Relaxed point defects in Ga3FeNi8 (P4/mmm)

Each is one defect in a periodic cell, named by the atoms that it adds and removes. Nearby atoms may have rearranged, and its site needn't be the most stable one. Unless it was free, the lattice is the bulk crystal's, which may come from another functional.

One interstitial H atom (Fe5Ga15HNi40, net moment 25.3 μB), relaxed in r2SCAN with the lattice free:
61
Lattice="7.1976 -3.5988 0 3.5988 7.1976 0 0 0 10.4456" pbc="T T T"
Ni 7.18 -1.816 1.707
Ni 1.787 -0.018 1.707
Ni 5.384 -0.015 1.706
Ni 8.981 -0.012 1.707
Ni 3.588 1.786 1.707
Ni 7.18 1.787 1.709
Ni 5.387 3.588 1.709
Ni 8.981 3.58 1.709
Ni 3.585 5.383 1.706
Ni 7.187 5.381 1.709
Ni 1.785 1.785 3.442
Ni 5.384 -1.817 3.476
Ga 3.594 -0.021 3.472
Ga 7.175 -0.009 3.472
Ni 5.385 1.788 3.476
Ni 8.98 1.785 3.476
Ga 3.591 3.593 3.472
Ga 7.184 3.584 3.479
Ga 10.776 3.575 3.472
Ni 5.387 5.383 3.476
Ni 7.157 -1.815 5.21
Ni 1.786 -0.042 5.21
Ni 5.384 -0.015 5.21
Ni 8.982 0.012 5.21
H 1.785 1.785 5.21
Ni 3.612 1.786 5.21
Ni 7.184 1.788 5.21
Ni 5.387 3.584 5.21
Ni 8.98 3.584 5.21
Ni 3.585 5.383 5.21
Ni 7.184 5.38 5.21
Ni 5.384 -1.817 6.943
Ga 3.594 -0.021 6.947
Ga 7.175 -0.009 6.947
Ni 5.385 1.788 6.943
Ni 8.98 1.785 6.943
Ga 3.591 3.593 6.947
Ga 7.184 3.584 6.941
Ga 10.776 3.575 6.947
Ni 5.387 5.383 6.943
Ni 1.785 1.785 6.977
Ni 7.18 -1.816 8.712
Ni 1.787 -0.018 8.712
Ni 5.384 -0.015 8.713
Ni 8.981 -0.012 8.712
Ni 3.588 1.786 8.712
Ni 7.18 1.787 8.71
Ni 5.387 3.588 8.71
Ni 8.981 3.58 8.71
Ni 3.585 5.383 8.713
Ni 7.187 5.381 8.71
Fe 5.386 -1.817 10.432
Ga 3.587 -0.015 10.432
Ga 7.182 -0.014 10.432
Fe 1.785 1.785 10.432
Fe 5.383 1.788 10.432
Fe 8.98 1.783 10.432
Ga 3.585 3.586 10.432
Ga 7.184 3.584 10.432
Ga 10.782 3.582 10.432
Fe 5.387 5.385 10.432
